Relaxed structures: Fm-3m Ag(111) on P41212 TeO2(101)

6 cells of Ag(111) on 1 of TeO2(101), with [1-21] along [010]; the film is strained by +3.6% and −4.5% in the plane and +0.5% along its normal. The learned potential PET-MAD placed the film on the substrate, for up to three pairs of terminations. DFT then relaxed up to 6 Å on each side of the interface, with the rest of the substrate held and the rest of the film rigid, and the same atoms of each slab alone.

The strained slab of Fm-3m Ag(111) alone (Ag30), relaxed in r2SCAN+rVV10:
30
Lattice="4.7759 0 0 0 8.9761 0 0 0 23.04" pbc="T T F"
Ag 1.416 1.034 6.802
Ag 3.805 2.53 6.803
Ag 1.417 4.026 6.802
Ag 3.804 5.522 6.801
Ag 1.417 7.018 6.802
Ag 3.804 8.514 6.801
Ag 4.485 1.034 9.16
Ag 2.097 2.53 9.16
Ag 4.485 4.027 9.16
Ag 2.097 5.522 9.16
Ag 4.485 7.018 9.159
Ag 2.097 8.514 9.161
Ag 2.753 1.034 11.522
Ag 0.365 2.53 11.522
Ag 2.753 4.026 11.522
Ag 0.365 5.522 11.522
Ag 2.753 7.018 11.522
Ag 0.365 8.514 11.522
Ag 1.056 1.036 13.868
Ag 3.444 2.532 13.868
Ag 1.056 4.028 13.868
Ag 3.444 5.524 13.868
Ag 1.056 7.02 13.868
Ag 3.444 8.516 13.868
Ag 4.152 1.035 16.239
Ag 1.764 2.531 16.239
Ag 4.152 4.027 16.239
Ag 1.764 5.523 16.239
Ag 4.152 7.019 16.239
Ag 1.764 8.515 16.239
